Relaxed structures: TiBrCl

In TiBrCl, every Ti atom was replaced by Fe, Zr or Sn. Each began in the structure of TiBrCl, and the atoms and the lattice relaxed within its symmetry.

FeBrCl (P4/nmm), spin-polarized, unstable to distortion according to a learned potential, relaxed in PBE (Quantum ESPRESSO):
{"group": "P4/nmm", "origin": 2, "cell": {"a": 4.558, "c": 6.427}, "sites": [["Br", "2a", 0.25, 0.75, 0], ["Cl", "2b", 0.25, 0.75, 0.5], ["Fe", "2c", 0.25, 0.25, 0.738]]}

SnBrCl (P4/nmm), unstable to distortion according to a learned potential, relaxed in PBE (Quantum ESPRESSO):
{"group": "P4/nmm", "origin": 2, "cell": {"a": 5.058, "c": 7.129}, "sites": [["Br", "2a", 0.25, 0.75, 0], ["Cl", "2b", 0.25, 0.75, 0.5], ["Sn", "2c", 0.25, 0.25, 0.738]]}

ZrBrCl (P4/nmm), held on the lattice of TiBrCl, relaxed in PBE (Quantum ESPRESSO):
{"group": "P4/nmm", "origin": 2, "cell": {"a": 4.58, "c": 6.456}, "sites": [["Br", "2a", 0.25, 0.75, 0], ["Cl", "2b", 0.25, 0.75, 0.5], ["Zr", "2c", 0.25, 0.25, 0.723]]}
